Relaxed structures from a DFT study of interstitial C at the Σ5 (210)[001] symmetric tilt grain boundary in fluorite NiSi2

They can include metastable forms and reference structures, such as a clean host or a free molecule. Learned potentials proposed many of the starting structures, and made any amorphous part.

A periodic cell (CNi84Si168), relaxed in r2SCAN with the first 42 atoms held:
253
Lattice="10.7722 0 0 5.3861 12.0437 0 0 0 25.7388" pbc="T T T"
Si 12.147 4.046 0.102
Si 4.014 4.057 0.12
Ni 2.696 5.966 0.09
Si 9.455 10.068 0.102
Si 12.093 10.079 0.12
Ni 10.775 11.988 0.09
Si 9.263 4.115 0.163
Si 6.57 10.136 0.163
Si 6.797 3.93 0.279
Si 14.876 9.952 0.279
Ni 10.621 0.058 0.409
Ni 7.928 6.08 0.409
Si 1.195 1.73 1.262
Si 4.316 1.717 1.298
Si 9.155 1.817 1.287
Si 12.395 7.739 1.298
Si 6.462 7.84 1.287
Si 9.274 7.751 1.262
Ni 6.696 1.787 1.36
Ni 4.003 7.809 1.36
Ni 10.716 3.628 1.915
Ni 8.023 9.65 1.915
Ni 5.268 3.761 1.99
Ni 13.347 9.783 1.99
Si 3.988 5.501 23.761
Si 6.817 5.533 23.784
Si 9.336 5.643 23.813
Si 12.13 5.596 23.805
Si 12.068 11.523 23.761
Si 9.437 11.618 23.805
Si 14.896 11.555 23.784
Si 6.643 11.665 23.813
Ni 5.478 3.757 24.126
Ni 10.667 3.772 24.136
Ni 7.974 9.794 24.136
Ni 13.557 9.779 24.126
Si 9.615 1.795 24.716
Si 6.922 7.817 24.716
Si 6.573 1.77 24.83
Si 3.88 7.792 24.83
Si 2.765 2.062 25.245
Si 10.844 8.084 25.245
Si 12.142 5.439 2.294
Si 3.981 5.636 2.278
Si 9.447 11.46 2.308
Si 12.062 11.661 2.287
Si 6.72 5.469 2.419
Si 9.371 5.469 2.354
Si 6.677 11.488 2.36
Si 14.799 11.492 2.421
Ni 2.7 1.2 3.014
Ni 10.787 7.224 3.008
Ni 8.149 1.209 3.216
Ni 5.449 7.231 3.214
Si 6.714 2.983 3.591
Si 12.108 2.995 3.642
Si 9.43 9.031 3.618
Si 14.79 9.008 3.596
Si 4.015 3.013 3.688
Si 9.45 3.004 3.729
Si 6.747 9.038 3.709
Si 12.091 9.044 3.692
Ni 2.657 4.851 4.126
Ni 10.74 10.881 4.148
Ni 8.101 4.829 4.192
Ni 5.402 10.851 4.2
Si 1.383 0.57 4.833
Si 4.022 0.593 4.83
Si 9.466 6.597 4.819
Si 12.114 6.616 4.816
Si 6.737 0.565 4.876
Si 9.451 0.561 4.901
Si 4.024 6.588 4.862
Si 6.766 6.587 4.883
Ni 8.142 8.404 5.429
Ni 5.387 2.36 5.478
Ni 10.823 2.353 5.492
Ni 13.456 8.392 5.49
Si 4.029 4.193 5.961
Si 6.744 4.166 5.988
Si 9.451 4.178 5.996
Si 12.147 4.194 5.974
Si 6.757 10.199 5.998
Si 9.453 10.223 5.991
Si 12.108 10.227 5.99
Si 14.818 10.196 6
Ni 10.807 5.966 6.619
Ni 8.095 11.986 6.638
Ni 5.373 5.944 6.654
Ni 13.466 11.972 6.679
Si 6.733 7.76 7.162
Si 9.474 7.776 7.174
Si 1.361 1.718 7.26
Si 4.073 1.725 7.278
Si 6.734 1.73 7.285
Si 9.448 1.711 7.257
Si 4.041 7.753 7.281
Si 12.138 7.766 7.29
Ni 2.71 3.542 7.715
Ni 8.113 3.55 7.758
Ni 5.414 9.574 7.76
Ni 10.782 9.595 7.77
Si 6.723 5.289 8.43
Si 9.467 5.332 8.398
Si 12.161 5.329 8.395
Si 6.761 11.358 8.434
Si 9.426 11.366 8.438
Si 4.038 5.303 8.456
Si 12.161 11.332 8.504
Si 14.816 11.322 8.473
Ni 8.093 7.129 8.858
Ni 5.402 1.069 9.084
Ni 10.786 1.075 9.052
Ni 13.475 7.107 9.08
Si 1.371 2.926 9.533
Si 9.467 2.908 9.548
Si 6.784 8.907 9.523
Si 9.4 8.958 9.546
Si 4.004 2.904 9.598
Si 6.767 2.893 9.645
Si 12.124 8.967 9.636
Si 4.096 8.906 9.651
Ni 5.346 4.638 10.197
Ni 10.853 4.715 10.195
Ni 13.52 10.686 10.265
Ni 8.086 10.75 10.252
Si 9.49 6.559 10.629
Si 6.759 6.349 10.699
Si 6.722 0.371 10.947
Si 1.27 0.46 10.939
Si 4.099 0.493 10.909
Si 4.029 6.39 10.936
Si 12.155 6.536 10.902
Si 9.538 0.309 10.967
Ni 2.61 2.232 11.265
Ni 8.195 2.159 11.255
Ni 5.539 8.18 11.264
Ni 10.679 8.308 11.269
Si 9.185 4.203 11.747
C 8.185 5.75 11.679
Si 6.557 10.173 11.836
Si 12.337 4.247 11.94
Si 9.587 10.264 11.978
Si 5.341 3.971 12.368
Si 13.397 9.949 12.374
Ni 5.395 0.054 12.983
Si 9.592 1.89 13.025
Si 4.091 1.98 12.987
Si 6.712 1.987 12.964
Ni 13.475 6.087 12.961
Si 4.046 7.989 12.971
Si 12.127 7.976 13.001
Si 1.242 2.1 13.133
Si 6.837 7.97 13.108
Si 9.423 8.145 13.215
Ni 5.569 11.905 13.22
Ni 8.17 6.163 13.629
Si 9.7 4.261 14.106
Si 14.937 10.324 14.149
Ni 12.148 4.248 14.208
Si 3.768 4.306 14.161
Si 6.858 4.34 14.183
Si 7.017 10.199 14.166
Ni 9.473 10.258 14.247
Si 11.873 10.338 14.179
Ni 2.798 2.264 14.837
Ni 8.145 2.426 14.77
Ni 5.383 8.456 14.85
Ni 10.944 8.318 14.912
Si 4.089 0.39 15.16
Si 6.709 0.612 15.165
Si 9.488 0.569 15.207
Si 12.184 6.407 15.168
Si 4.006 6.607 15.192
Si 1.355 0.549 15.271
Si 6.732 6.629 15.357
Si 9.484 6.625 15.419
Ni 5.342 4.818 15.917
Ni 13.455 10.889 15.897
Ni 10.726 4.806 16.099
Ni 8.001 10.836 16.098
Si 1.374 3.032 16.466
Si 6.737 3.031 16.504
Si 9.444 9.065 16.485
Si 4.043 2.999 16.56
Si 9.407 3.025 16.587
Si 6.706 9.041 16.636
Si 12.176 9.059 16.601
Si 14.789 9.076 16.555
Ni 5.413 1.176 17.003
Ni 13.498 7.191 17.037
Ni 10.754 1.193 17.051
Ni 8.06 7.24 17.161
Si 4.039 5.422 17.728
Si 6.696 5.448 17.716
Si 9.43 11.482 17.747
Si 12.127 11.467 17.707
Si 14.779 11.48 17.712
Si 12.131 5.448 17.762
Si 9.394 5.451 17.775
Si 6.693 11.479 17.778
Ni 2.697 3.64 18.368
Ni 8.017 3.653 18.361
Ni 5.32 9.682 18.392
Ni 10.784 9.684 18.369
Si 1.332 1.842 18.861
Si 4.054 1.814 18.857
Si 6.701 1.812 18.862
Si 9.401 1.834 18.864
Si 4.016 7.83 18.884
Si 12.125 7.838 18.87
Si 6.698 7.87 18.925
Si 9.428 7.885 18.912
Ni 8.058 0.046 19.511
Ni 2.693 0.069 19.543
Ni 5.367 6.06 19.52
Ni 10.773 6.086 19.548
Si 6.705 4.272 20.14
Si 9.408 4.294 20.118
Si 6.721 10.321 20.129
Si 14.772 10.303 20.15
Si 4.021 4.258 20.164
Si 12.113 4.275 20.152
Si 9.421 10.303 20.156
Si 12.105 10.289 20.168
Ni 5.374 2.426 20.641
Ni 10.74 2.457 20.622
Ni 13.449 8.449 20.648
Ni 8.054 8.493 20.661
Si 1.345 0.709 21.335
Si 6.727 0.653 21.313
Si 9.398 0.671 21.3
Si 4.028 6.67 21.317
Si 6.712 6.691 21.306
Si 9.424 6.729 21.34
Si 4.006 0.683 21.37
Si 12.088 6.7 21.374
Ni 8.073 4.929 21.903
Ni 5.376 10.957 21.904
Ni 2.677 4.903 21.95
Ni 10.758 10.932 21.951
Si 6.744 3.06 22.426
Si 9.395 3.1 22.411
Si 6.695 9.129 22.423
Si 14.824 9.084 22.429
Si 4.042 3.052 22.51
Si 12.076 3.087 22.506
Si 9.39 9.116 22.521
Si 12.117 9.077 22.515
Ni 2.653 1.311 23.136
Ni 8.069 1.272 23.113
Ni 5.375 7.291 23.113
Ni 10.734 7.333 23.137

A periodic cell (CNi84Si168), relaxed in r2SCAN with the first 42 atoms held:
253
Lattice="10.7722 0 0 5.3861 12.0437 0 0 0 25.7388" pbc="T T T"
Si 12.147 4.046 0.102
Si 4.014 4.057 0.12
Ni 2.696 5.966 0.09
Si 9.455 10.068 0.102
Si 12.093 10.079 0.12
Ni 10.775 11.988 0.09
Si 9.263 4.115 0.163
Si 6.57 10.136 0.163
Si 6.797 3.93 0.279
Si 14.876 9.952 0.279
Ni 10.621 0.058 0.409
Ni 7.928 6.08 0.409
Si 1.195 1.73 1.262
Si 4.316 1.717 1.298
Si 9.155 1.817 1.287
Si 12.395 7.739 1.298
Si 6.462 7.84 1.287
Si 9.274 7.751 1.262
Ni 6.696 1.787 1.36
Ni 4.003 7.809 1.36
Ni 10.716 3.628 1.915
Ni 8.023 9.65 1.915
Ni 5.268 3.761 1.99
Ni 13.347 9.783 1.99
Si 3.988 5.501 23.761
Si 6.817 5.533 23.784
Si 9.336 5.643 23.813
Si 12.13 5.596 23.805
Si 12.068 11.523 23.761
Si 9.437 11.618 23.805
Si 14.896 11.555 23.784
Si 6.643 11.665 23.813
Ni 5.478 3.757 24.126
Ni 10.667 3.772 24.136
Ni 7.974 9.794 24.136
Ni 13.557 9.779 24.126
Si 9.615 1.795 24.716
Si 6.922 7.817 24.716
Si 6.573 1.77 24.83
Si 3.88 7.792 24.83
Si 2.765 2.062 25.245
Si 10.844 8.084 25.245
Si 12.138 5.444 2.305
Si 3.985 5.641 2.287
Si 9.445 11.466 2.304
Si 12.061 11.663 2.288
Si 6.718 5.474 2.42
Si 9.371 5.473 2.357
Si 6.677 11.493 2.358
Si 14.799 11.495 2.423
Ni 2.699 1.208 3.011
Ni 10.779 7.233 3.003
Ni 8.15 1.216 3.22
Ni 5.458 7.24 3.221
Si 6.714 2.992 3.593
Si 12.113 3.009 3.643
Si 9.418 9.029 3.645
Si 14.793 9.015 3.595
Si 4.008 3.028 3.688
Si 9.449 3.016 3.732
Si 6.758 9.038 3.735
Si 12.087 9.05 3.689
Ni 2.658 4.868 4.142
Ni 10.732 10.887 4.141
Ni 8.098 4.84 4.197
Ni 5.406 10.86 4.2
Si 1.382 0.586 4.831
Si 4.02 0.605 4.827
Si 9.46 6.612 4.82
Si 12.104 6.635 4.816
Si 6.725 0.576 4.871
Si 9.46 0.576 4.9
Si 4.036 6.604 4.875
Si 6.768 6.6 4.902
Ni 5.375 2.378 5.48
Ni 10.833 2.381 5.496
Ni 8.141 8.4 5.505
Ni 13.456 8.406 5.484
Si 4.03 4.218 5.979
Si 6.737 4.184 5.989
Si 9.45 4.201 6.003
Si 12.147 4.224 5.992
Si 6.756 10.219 6.008
Si 9.454 10.245 5.998
Si 12.101 10.238 5.983
Si 14.821 10.205 5.996
Ni 10.793 6 6.612
Ni 8.095 12.012 6.635
Ni 5.388 5.965 6.675
Ni 13.46 11.983 6.668
Si 9.437 1.732 7.236
Si 6.729 1.749 7.272
Si 1.378 1.756 7.259
Si 4.058 1.764 7.282
Si 4.045 7.777 7.272
Si 6.75 7.756 7.252
Si 9.457 7.776 7.272
Si 12.137 7.791 7.284
Ni 2.714 3.6 7.763
Ni 8.101 3.566 7.753
Ni 5.416 9.586 7.762
Ni 10.787 9.622 7.774
Si 9.438 5.372 8.389
Si 12.14 5.39 8.4
Si 6.758 11.38 8.424
Si 9.427 11.396 8.434
Si 4.071 5.349 8.495
Si 6.739 5.322 8.464
Si 14.811 11.338 8.454
Si 12.153 11.367 8.499
Ni 10.777 1.101 9.022
Ni 8.093 7.118 9.047
Ni 5.393 1.113 9.075
Ni 13.483 7.146 9.077
Si 9.445 2.924 9.535
Si 1.338 2.966 9.534
Si 6.76 2.927 9.627
Si 4.037 2.968 9.632
Si 6.768 8.944 9.551
Si 4.087 8.952 9.647
Si 9.416 8.991 9.558
Si 12.12 8.993 9.64
Ni 10.786 4.782 10.148
Ni 8.089 10.779 10.241
Ni 5.424 4.713 10.258
Ni 13.514 10.731 10.266
Si 6.716 0.413 10.93
Si 9.514 0.387 10.912
Si 1.251 0.476 10.905
Si 4.089 0.519 10.891
Si 6.825 6.395 10.947
Si 4.032 6.454 10.925
Si 9.369 6.499 10.941
Si 12.145 6.548 10.877
Ni 8.166 2.23 11.265
Ni 2.591 2.26 11.262
Ni 5.501 8.269 11.283
Ni 10.679 8.297 11.263
Si 9.313 4.161 11.805
Si 12.234 4.207 11.926
Si 6.54 10.258 11.854
Si 9.575 10.276 11.965
Si 5.276 3.953 12.355
Si 13.397 9.975 12.375
Ni 13.427 6.052 12.887
Ni 5.385 0.05 12.958
Si 9.508 1.819 13.037
Si 4.076 1.952 12.992
Si 6.681 1.97 12.966
C 10.678 3.397 13.029
Si 6.934 7.887 13.03
Si 3.998 7.981 12.972
Si 12.151 7.978 12.99
Si 1.369 1.985 13.141
Si 9.345 8.108 13.147
Ni 8.306 5.837 13.217
Ni 0.138 0.014 13.304
Si 6.84 4.279 14.114
Si 14.975 10.32 14.127
Si 3.742 4.321 14.174
Si 6.997 10.236 14.153
Ni 9.466 10.262 14.232
Si 11.844 10.323 14.165
Si 9.54 4.212 14.333
Ni 12.179 4.239 14.257
Ni 8.098 2.384 14.791
Ni 5.462 8.415 14.767
Ni 2.819 2.251 14.857
Ni 10.889 8.279 14.853
Si 4.1 0.374 15.162
Si 6.7 0.563 15.182
Si 12.179 6.392 15.152
Si 4.031 6.615 15.179
Si 6.802 6.563 15.212
Si 1.36 0.548 15.313
Si 9.476 0.557 15.252
Si 9.454 6.576 15.289
Ni 5.376 4.822 15.879
Ni 13.466 10.834 15.882
Ni 10.7 4.816 16.137
Ni 8.009 10.825 16.091
Si 1.376 3.036 16.474
Si 6.72 3.012 16.531
Si 4.058 9.035 16.506
Si 9.45 9.056 16.469
Si 4.075 2.996 16.564
Si 9.402 2.992 16.61
Si 6.71 9.027 16.603
Si 12.144 9.02 16.561
Ni 5.417 1.15 17.02
Ni 13.5 7.183 17.001
Ni 10.753 1.181 17.076
Ni 8.061 7.203 17.057
Si 4.054 5.421 17.697
Si 6.701 5.435 17.703
Si 12.138 11.434 17.7
Si 14.776 11.452 17.712
Si 9.387 5.457 17.804
Si 12.134 5.452 17.764
Si 6.7 11.461 17.779
Si 9.427 11.463 17.75
Ni 2.71 3.64 18.355
Ni 8.021 3.637 18.367
Ni 5.326 9.659 18.369
Ni 10.782 9.665 18.357
Si 1.341 1.838 18.871
Si 4.053 1.803 18.861
Si 6.706 1.795 18.873
Si 9.401 1.814 18.889
Si 4.013 7.821 18.867
Si 6.71 7.843 18.874
Si 12.136 7.831 18.855
Si 9.418 7.859 18.866
Ni 8.059 0.025 19.513
Ni 2.692 0.057 19.546
Ni 5.368 6.05 19.503
Ni 10.779 6.09 19.559
Si 6.702 4.264 20.14
Si 9.413 4.292 20.12
Si 12.121 4.271 20.148
Si 6.715 10.308 20.119
Si 9.426 10.293 20.15
Si 14.785 10.284 20.14
Si 4.025 4.252 20.163
Si 12.098 10.273 20.165
Ni 5.373 2.417 20.644
Ni 10.747 2.455 20.629
Ni 13.454 8.44 20.641
Ni 8.053 8.474 20.624
Si 6.726 0.64 21.312
Si 1.348 0.701 21.338
Si 9.402 0.662 21.3
Si 4.036 6.664 21.308
Si 6.707 6.684 21.296
Si 9.427 6.726 21.343
Si 4.006 0.673 21.371
Si 12.088 6.7 21.379
Ni 2.68 4.901 21.949
Ni 8.071 4.927 21.898
Ni 5.38 10.949 21.901
Ni 10.755 10.923 21.953
Si 6.744 3.058 22.427
Si 9.396 3.099 22.412
Si 6.704 9.12 22.411
Si 14.823 9.08 22.426
Si 4.042 3.05 22.512
Si 12.079 3.087 22.51
Si 9.384 9.107 22.509
Si 12.121 9.071 22.511
Ni 2.654 1.31 23.136
Ni 8.07 1.269 23.111
Ni 5.377 7.29 23.109
Ni 10.733 7.333 23.141

A periodic cell (CNi84Si168), relaxed in r2SCAN with the first 42 atoms held:
253
Lattice="10.7722 0 0 5.3861 12.0437 0 0 0 25.7388" pbc="T T T"
Si 12.147 4.046 0.102
Si 4.014 4.057 0.12
Ni 2.696 5.966 0.09
Si 9.455 10.068 0.102
Si 12.093 10.079 0.12
Ni 10.775 11.988 0.09
Si 9.263 4.115 0.163
Si 6.57 10.136 0.163
Si 6.797 3.93 0.279
Si 14.876 9.952 0.279
Ni 10.621 0.058 0.409
Ni 7.928 6.08 0.409
Si 1.195 1.73 1.262
Si 4.316 1.717 1.298
Si 9.155 1.817 1.287
Si 12.395 7.739 1.298
Si 6.462 7.84 1.287
Si 9.274 7.751 1.262
Ni 6.696 1.787 1.36
Ni 4.003 7.809 1.36
Ni 10.716 3.628 1.915
Ni 8.023 9.65 1.915
Ni 5.268 3.761 1.99
Ni 13.347 9.783 1.99
Si 3.988 5.501 23.761
Si 6.817 5.533 23.784
Si 9.336 5.643 23.813
Si 12.13 5.596 23.805
Si 12.068 11.523 23.761
Si 9.437 11.618 23.805
Si 14.896 11.555 23.784
Si 6.643 11.665 23.813
Ni 5.478 3.757 24.126
Ni 10.667 3.772 24.136
Ni 7.974 9.794 24.136
Ni 13.557 9.779 24.126
Si 9.615 1.795 24.716
Si 6.922 7.817 24.716
Si 6.573 1.77 24.83
Si 3.88 7.792 24.83
Si 2.765 2.062 25.245
Si 10.844 8.084 25.245
Si 12.135 5.446 2.304
Si 3.981 5.636 2.291
Si 6.673 11.491 2.349
Si 9.442 11.465 2.3
Si 12.06 11.661 2.285
Si 6.718 5.469 2.423
Si 9.37 5.471 2.357
Si 14.798 11.492 2.413
Ni 2.689 1.205 3.008
Ni 10.774 7.229 3.01
Ni 8.156 1.212 3.213
Ni 5.454 7.233 3.221
Si 6.723 2.995 3.568
Si 12.106 3.006 3.647
Si 9.416 9.026 3.644
Si 14.785 9.006 3.594
Si 3.987 3.036 3.659
Si 9.448 3.014 3.733
Si 6.758 9.03 3.73
Si 12.081 9.047 3.685
Ni 2.645 4.866 4.148
Ni 10.729 10.886 4.139
Ni 8.102 4.836 4.198
Ni 5.402 10.849 4.182
Si 1.362 0.58 4.819
Si 4.013 0.606 4.814
Si 9.461 6.602 4.834
Si 12.088 6.623 4.83
Si 6.721 0.579 4.852
Si 9.467 0.57 4.889
Si 4.029 6.598 4.876
Si 6.765 6.592 4.901
Ni 5.369 2.402 5.403
Ni 10.826 2.377 5.503
Ni 8.14 8.389 5.497
Ni 13.437 8.392 5.479
Si 4.02 4.21 5.977
Si 6.735 4.177 5.983
Si 9.449 4.2 6.009
Si 12.133 4.224 6.001
Si 6.744 10.203 5.989
Si 9.445 10.234 5.989
Si 12.095 10.231 5.978
Si 14.807 10.193 5.972
Ni 10.782 5.991 6.644
Ni 8.07 11.998 6.616
Ni 13.467 11.977 6.649
Ni 5.384 5.952 6.672
Si 9.431 1.725 7.247
Si 4.025 1.784 7.174
Si 6.742 1.773 7.171
Si 6.753 7.74 7.246
Si 1.367 1.746 7.269
Si 4.019 7.748 7.269
Si 9.446 7.771 7.279
Si 12.13 7.78 7.296
Ni 5.391 9.555 7.719
Ni 2.699 3.592 7.769
Ni 8.099 3.566 7.755
Ni 10.774 9.616 7.773
Si 9.441 5.353 8.434
Si 12.103 5.357 8.446
Si 14.82 11.322 8.434
Si 6.713 11.356 8.39
Si 9.41 11.388 8.397
Si 4.073 5.333 8.497
Si 6.727 5.314 8.469
Si 12.146 11.359 8.454
Ni 5.383 1.164 8.872
Ni 10.77 1.088 9.031
Ni 8.085 7.112 9.047
Ni 13.471 7.107 9.083
Si 6.732 8.925 9.525
Si 6.736 2.913 9.606
Si 9.419 2.892 9.557
Si 4.042 2.971 9.618
Si 12.089 2.96 9.557
Si 4.089 8.918 9.619
Si 9.404 8.992 9.579
Si 12.117 8.973 9.635
Ni 8.015 10.75 10.195
Ni 13.539 10.696 10.225
Ni 5.423 4.7 10.271
Ni 10.75 4.729 10.253
Si 3.93 0.593 10.593
Si 6.742 0.41 10.697
Si 9.51 0.348 10.946
Si 1.261 0.484 10.913
Si 4.02 6.425 10.946
Si 9.332 6.491 10.94
Si 12.164 6.519 10.901
Si 6.823 6.384 10.954
Ni 8.11 2.177 11.269
Ni 2.593 2.269 11.264
Ni 5.487 8.243 11.27
Ni 10.69 8.255 11.264
C 10.649 11.89 11.649
Si 9.202 4.171 11.845
Si 6.486 10.25 11.837
Si 9.673 10.331 11.901
Si 12.277 4.246 11.965
Si 5.329 3.94 12.376
Si 13.374 9.973 12.369
Si 9.554 1.9 13.037
Si 4.056 1.991 13.026
Ni 13.478 6.068 12.981
Si 6.918 7.928 13.023
Si 3.996 8.008 12.962
Si 12.153 7.972 13.004
Si 6.728 1.992 13.056
Si 9.366 8.126 13.143
Si 1.264 2.088 13.16
Ni 8.24 5.928 13.258
Ni 5.514 11.986 13.278
Ni 5.413 0.207 13.575
Si 6.888 4.277 14.148
Si 7.037 10.213 14.135
Si 14.947 10.309 14.135
Si 9.732 4.202 14.157
Ni 12.133 4.24 14.223
Si 3.765 4.291 14.175
Ni 9.434 10.207 14.203
Si 11.885 10.301 14.242
Ni 8.198 2.44 14.844
Ni 5.45 8.414 14.767
Ni 2.758 2.293 14.901
Ni 10.896 8.267 14.871
Si 9.483 0.548 15.247
Si 12.187 6.4 15.16
Si 4.034 6.593 15.17
Si 6.789 6.562 15.216
Si 4.036 0.45 15.344
Si 1.355 0.538 15.295
Si 6.784 0.624 15.333
Si 9.436 6.562 15.28
Ni 5.383 4.798 15.892
Ni 13.496 10.822 15.929
Ni 10.717 4.828 16.111
Ni 8.005 10.82 16.104
Si 6.747 3.012 16.542
Si 12.114 3.044 16.507
Si 4.075 9.024 16.527
Si 9.443 9.041 16.467
Si 4.082 2.974 16.576
Si 9.44 3.025 16.644
Si 6.701 9.023 16.605
Si 12.158 9.016 16.567
Ni 13.517 7.18 17.005
Ni 5.436 1.177 17.139
Ni 10.76 1.171 17.087
Ni 8.049 7.198 17.058
Si 4.062 5.411 17.704
Si 6.7 5.429 17.712
Si 12.141 11.431 17.722
Si 14.8 11.444 17.738
Si 9.391 5.452 17.779
Si 12.142 5.45 17.756
Si 6.696 11.454 17.789
Si 9.444 11.457 17.759
Ni 2.709 3.638 18.367
Ni 8.031 3.645 18.39
Ni 5.34 9.645 18.393
Ni 10.787 9.655 18.357
Si 1.349 1.832 18.878
Si 4.054 1.819 18.913
Si 6.725 1.816 18.936
Si 9.403 1.815 18.89
Si 4.016 7.813 18.873
Si 6.717 7.831 18.881
Si 12.145 7.824 18.856
Si 9.416 7.855 18.859
Ni 8.068 0.024 19.525
Ni 2.702 0.052 19.546
Ni 5.368 6.044 19.513
Ni 10.779 6.083 19.542
Si 9.423 4.295 20.129
Si 6.727 10.305 20.128
Si 14.788 10.28 20.147
Si 4.026 4.249 20.172
Si 6.706 4.264 20.151
Si 12.117 4.271 20.152
Si 9.43 10.284 20.154
Si 12.103 10.269 20.169
Ni 10.751 2.451 20.631
Ni 13.455 8.437 20.645
Ni 8.061 8.467 20.629
Ni 5.376 2.431 20.687
Si 6.727 0.643 21.32
Si 1.348 0.697 21.339
Si 9.41 0.659 21.309
Si 4.036 6.663 21.312
Si 6.71 6.682 21.3
Si 9.434 6.721 21.339
Si 4.012 0.675 21.376
Si 12.086 6.698 21.373
Ni 8.078 4.928 21.905
Ni 5.383 10.943 21.907
Ni 2.675 4.904 21.95
Ni 10.758 10.921 21.954
Si 6.753 3.062 22.444
Si 9.398 3.098 22.414
Si 6.707 9.114 22.411
Si 14.824 9.075 22.429
Si 4.038 3.054 22.525
Si 12.081 3.088 22.513
Si 9.388 9.106 22.513
Si 12.122 9.069 22.513
Ni 2.653 1.309 23.136
Ni 8.074 1.267 23.113
Ni 5.378 7.289 23.112
Ni 10.735 7.332 23.14
